Relaxed surfaces of Ca3Ga3Ge2SbO14 (P321)

Miller indices refer to the conventional cell with roughly a = 8.2 Å, c = 5.1 Å. A slab's termination, or an adsorbate's site, needn't be the most stable one. Unless it was free, the lattice is the bulk crystal's, which may come from another functional.

A (10-10) slab (6 Ca, 6 Ga, 4 Ge, 28 O and 2 Sb atoms), relaxed in PBEsol:
46
Lattice="5.0523 0 0 0 8.1487 0 0 0 29.6248" pbc="T T F"
O 2.973 6.989 7.635
Ca 4.85 6.28 8.546
O 3.15 1.62 8.671
Ge 2.51 8.13 8.828
O 0.855 8.071 9.346
O 3.811 4.355 9.654
Ga 2.715 2.871 9.859
O 1.158 5.357 10.268
O 3.441 7.458 10.314
O 1.064 2.611 10.632
Sb 5.021 4.139 11.224
Ga 2.493 6.182 11.233
Ca 0.018 0.574 11.336
O 3.668 2.594 11.643
O 3.781 5.303 12.261
O 1.455 7.156 12.462
O 1.072 4.256 12.867
Ga 2.458 3.063 13.003
O 1.489 1.549 13.522
Ge 2.295 8.12 13.691
O 4.017 8.143 13.681
Ca 5.048 5.84 14.221
O 3.535 3.374 14.474
O 1.517 7.449 15.15
Ca 0.005 1.765 15.403
Ge 2.757 4.046 15.933
O 1.035 4.068 15.943
O 3.564 5.623 16.103
Ga 2.594 7.137 16.622
O 3.981 0.182 16.757
O 3.597 3.081 17.163
O 1.271 1.229 17.363
O 1.384 6.668 17.982
Ca 5.034 4.648 18.289
Sb 0.031 0.065 18.401
Ga 2.559 2.107 18.392
O 3.988 6.685 18.992
O 1.611 3.383 19.311
O 3.894 1.283 19.357
Ga 2.338 6.945 19.766
O 1.241 0.281 19.971
O 4.197 3.996 20.279
Ge 2.543 4.055 20.797
O 1.902 5.694 20.954
Ca 0.202 2.206 21.079
O 2.079 2.914 21.989

A (11-21) slab (12 Ca, 12 Ga, 8 Ge, 56 O and 4 Sb atoms), relaxed in PBEsol with the first 39 atoms held:
92
Lattice="9.5878 0 0 -0.8005 9.5544 0 0 0 27.6154" pbc="T T F"
Ge 0.422 3.934 11.505
O 7.126 9.256 11.513
O 8.242 4.112 11.555
O 0.603 2.175 11.687
Ge 4.102 0.985 11.764
Ca 7.314 1.963 11.871
Ca 1.345 7.453 11.871
O 5.726 5.409 11.967
O 8.629 7.057 12.259
Ga 7.507 5.599 12.415
Ga 4.953 7.948 12.415
O 1.331 4.922 12.588
Ca 3.852 4.188 12.747
O 5.268 0.153 12.816
O 3.176 1.933 12.948
O 3.409 7.037 12.942
O 0.303 9.247 13.016
Ga 1.382 1.503 13.247
Sb 7.987 8.684 13.221
O 6.312 7.68 13.635
O 8.375 1.006 13.762
O 5.855 2.892 13.853
O 7.786 5.136 14.203
O 1.001 2.596 14.684
Ge 3.084 6.828 14.677
O 1.317 7.007 14.727
Ge 6.764 3.88 14.936
O 3.265 5.07 14.859
Ca 4.808 0.793 15.043
Ca 0.389 4.857 15.043
O 8.388 8.304 15.138
O 2.504 0.397 15.43
Ga 8.415 1.289 15.586
Ga 0.582 8.494 15.586
O 3.993 7.817 15.76
Ca 6.514 7.082 15.919
O 7.931 3.048 15.987
O 6.872 0.377 16.114
O 5.838 4.828 16.12
O -0.302 6.345 7.763
O 1.517 8.947 7.944
O 5.327 1.443 8.133
O 4.003 6.084 8.51
Ge 0.558 7.595 8.545
Ge 6.955 1.104 8.571
O 6.3 8.951 8.624
O 2.881 3.09 8.758
Ca 8.258 4.687 8.836
Ca 3.489 8.343 8.84
O 8.205 2.133 9.059
Ga 4.624 2.885 9.175
O 5.964 4.149 9.175
Ca 1.521 1.141 9.335
Ga 2.442 4.975 9.288
O 1.744 6.794 9.687
O -0.431 8.635 9.673
O 0.72 4.24 9.788
O 7.087 6.42 9.815
Sb 5.214 5.773 10.036
Ga 7.407 8.215 9.973
O 4.815 7.666 10.624
O 3.129 0.012 10.719
O 3.631 4.768 10.713
O 5.158 2.101 10.884
Sb 1.825 2.02 16.406
O 3.888 2.523 16.394
Ga 4.035 4.406 16.367
O 0.164 1.066 16.831
O 1.67 3.909 16.996
O 8.494 5.836 17.209
O 0.8 8.134 17.438
O 3.892 5.535 17.809
Ge 6.64 0.145 17.862
Ca 3.121 7.656 18.035
O 5.993 7.937 17.969
O 4.876 0.259 18.128
O 2.329 1.494 18.297
Ga 4.099 1.911 18.291
Ca 7.73 3.608 18.271
Ge -0.164 6.862 18.265
O 7.597 1.189 18.817
O 5.279 3.145 18.855
Ga 1.452 4.24 18.938
O 1.24 6.092 19.028
Ca 0.197 0.943 19.11
O 0.074 3.151 19.304
Sb 4.631 4.917 19.493
O 6.613 5.167 19.516
Ga 6.607 7.014 19.457
O 8.345 7.706 19.476
O 2.995 4.073 20.059
O 4.75 6.796 20.114

A (20-21) slab (12 Ca, 12 Ga, 8 Ge, 56 O and 4 Sb atoms), relaxed in PBEsol with the first 42 atoms held:
92
Lattice="8.1487 0 0 4.0744 12.3249 0 0 0 28.0941" pbc="T T F"
O 2.846 1.668 11.603
O 10.638 8.241 11.581
Ga 9.151 9.362 11.731
Sb 4.074 0.101 11.754
Ca 7.541 0.101 11.754
Ga 5.076 3.166 11.778
O 6.564 4.287 11.928
O 6.921 10.86 11.906
O 5.572 1.4 11.987
Ge 4.074 8.839 12.119
Ca 2.341 5.962 12.186
O 3.804 4.163 12.671
O 4.782 7.371 12.827
O 9.026 3.585 12.932
O 4.074 10.253 13.106
Ga 2.071 2.172 13.201
O 8.149 6.416 13.296
O 0.877 0.76 13.469
O 8.856 9.299 13.575
O 3.804 0.182 13.73
Ca 6.416 10.707 14.216
Ge 8.149 7.831 14.283
O 5.572 2.945 14.415
O 6.564 0.058 14.474
O 2.846 5.81 14.496
Ga 5.076 1.179 14.624
Sb 4.074 4.244 14.647
Ca 7.541 4.244 14.647
Ga 5.076 7.308 14.671
O 2.846 2.677 14.798
O 6.564 8.429 14.821
O 5.572 5.542 14.879
Ge 8.149 0.656 15.011
Ca 10.49 10.104 15.079
O 3.804 8.305 15.564
O 4.782 11.513 15.72
O 9.026 7.727 15.825
O 8.149 2.071 15.999
Ga 10.219 6.315 16.094
O 8.149 10.559 16.188
O 9.026 4.902 16.362
O 4.782 1.116 16.468
O 5.465 4.216 7.562
O 0.616 0.977 7.791
O 4.373 10.133 7.983
O 7.986 4.2 8.142
Ca 6.806 2.388 8.421
Ge 4.095 11.78 8.388
O 9.8 6.887 8.59
O 10.519 12.291 8.649
O 2.73 4.042 8.665
Ga 9.37 5.114 8.805
Sb 8.292 8.282 8.807
Ca 3.623 8.219 8.878
O 9.827 9.487 8.878
O 7.382 10.18 8.943
Ge 4.452 4.542 8.958
Ga 9.137 11.21 9.187
Ca 2.085 1.726 9.356
O 3.875 0.207 9.783
O 4.595 6.105 9.769
O 4.959 3.144 9.942
O 4.883 11.833 10.08
Ga 6.08 10.438 10.249
O 8.159 2.237 10.482
O 5.065 8.902 10.626
O 8.936 5.151 10.683
O 8.008 8.203 10.784
O 9.627 11.083 11.267
Ge 8.158 3.714 11.384
Ca 6.422 6.552 11.379
O 3.843 4.245 16.619
Ca 2.104 2.681 17.035
O 10.663 9.742 17.172
Ge 8.206 11.959 17.246
Ga 4.977 5.533 17.311
Ca 7.55 8.489 17.447
O 5.589 7.231 17.546
O 6.402 4.387 17.629
O 3.135 6.635 17.604
Sb 3.993 8.489 17.621
Ga 5.164 11.535 17.573
O 2.535 0.344 17.69
O 5.556 9.752 17.699
Ca 6.878 2.005 17.901
Ge 8.122 4.917 17.976
O 11.832 12.225 18.407
O 8.207 6.543 18.51
O 8.664 3.353 18.56
Ga 10.704 10.759 18.728
O 9.066 11.617 18.769
O 3.445 9.222 19.421

A (21-31) slab (15 Ca, 15 Ga, 10 Ge, 70 O and 5 Sb atoms), relaxed in PBEsol with the first 46 atoms held:
115
Lattice="9.5878 0 0 1.8618 12.8467 0 0 0 27.9936" pbc="T T F"
O 3.176 4.155 11.802
Ca 4.007 12.826 11.755
O 5.268 2.398 12.113
Ga 5.753 0.594 12.159
Ga 1.382 3.812 12.197
O 7.786 7.568 12.228
O 11.291 12.538 12.228
Ge 3.084 9.325 12.269
O 10.905 9.51 12.273
O 1.104 2 12.421
O 5.855 5.307 12.442
O 8.388 10.869 12.352
Ga 10.169 11.164 12.739
Sb 8.787 1.505 12.758
O 8.375 3.457 12.82
O 3.265 7.666 12.879
O 6.072 12.687 12.895
Ca 9.977 7.506 13.11
O 3.993 10.55 13.074
Ge 6.764 6.532 13.248
O 1.001 5.226 13.321
O 7.113 0.635 13.407
Ca 6.514 9.878 13.41
Ca 4.808 3.567 14.114
O 5.838 7.743 14.161
Ga 8.415 4.182 14.518
O 7.931 5.986 14.472
Ge 3.885 0.067 14.627
O 2.117 0.252 14.632
O 2.504 3.28 14.586
Ga 4.044 7.4 14.556
O 10.448 11.156 14.586
O 9.189 1.61 14.71
O 3.766 5.588 14.78
O 8.518 8.895 14.801
Ga 1.382 1.905 15.098
Sb 1.862 5.094 15.117
O 1.449 7.045 15.179
O 5.927 11.254 15.238
O 6.872 3.429 15.254
O 4.794 1.292 15.433
Ca 3.051 11.094 15.469
Ge 9.427 10.12 15.606
O 3.664 8.814 15.68
Ca 7.314 0.62 15.768
O 9.775 4.223 15.766
O 2.271 0.355 7.599
O 2.354 10.583 8.041
O 0.879 4.568 8.105
Ge 3.164 12.02 8.46
Ca 1.397 2.484 8.741
O 6.664 10.631 8.846
Ca 5.978 12.843 8.777
O 0.269 0.487 9.258
Ca 1.369 9.124 9.445
Ge 10.076 5.441 9.543
O 8.302 5.891 9.84
O 4.32 11.576 9.829
O 5.147 4.166 9.885
O 5.719 7.78 9.896
Ga 5.166 9.687 9.89
O 8.666 8.903 9.969
O 9.784 11.188 9.951
O 3.244 1.783 10.078
O 1.552 6.742 10.104
Ga 8.375 0.057 10.167
Ga 7.496 7.51 10.294
Sb 7.891 10.674 10.396
O 7.657 12.719 10.442
O 3.449 9.042 10.543
O 10.048 3.964 10.612
Ge 4.191 3.07 10.823
Ca 3.979 6.343 10.757
Ca 7.235 4.045 10.854
O 7.913 1.63 10.972
O 6.248 10.103 11.324
Ca 7.544 7.094 16.48
O 8.513 11.325 16.581
O 10.669 9.599 16.761
Ga 1.407 7.768 16.913
Ga 6.734 10.986 16.854
O 1.715 1.734 17.05
Ge 6.591 3.744 16.972
O 2.286 5.02 17.064
O 5.288 6.938 17.13
O 4.832 4.007 17.195
Ga 3.974 5.681 17.186
O 10.93 12.644 17.197
O 6.443 9.217 17.283
O 6.655 2.027 17.497
Sb 4.417 8.718 17.53
Ca 4.072 1.851 17.587
O 7.592 4.946 17.617
O 9.494 6.999 17.601
O 3.863 10.629 17.571
O 2.936 7.498 17.963
Ge 0.543 0.848 18.093
O 6.163 12.305 18.067
Ca 9.757 4.541 18.196
Ca 10.202 10.759 18.748
O 9.113 2.124 18.921
Ga 7.368 1.524 19.136
Ga 4.523 11.433 19.154
Ga 6.809 9.048 19.323
O 3.273 12.773 19.328
O 4.964 9.298 19.426
O 7.862 10.539 19.415
Ge 9.398 7.306 19.468
O 7.591 7.492 19.556
O 10.207 8.814 19.636
O 5.443 1.465 19.72
Sb 7.26 12.358 19.8
O 9.231 12.63 19.77
O 9.868 5.756 20
O 5.637 11.835 20.655
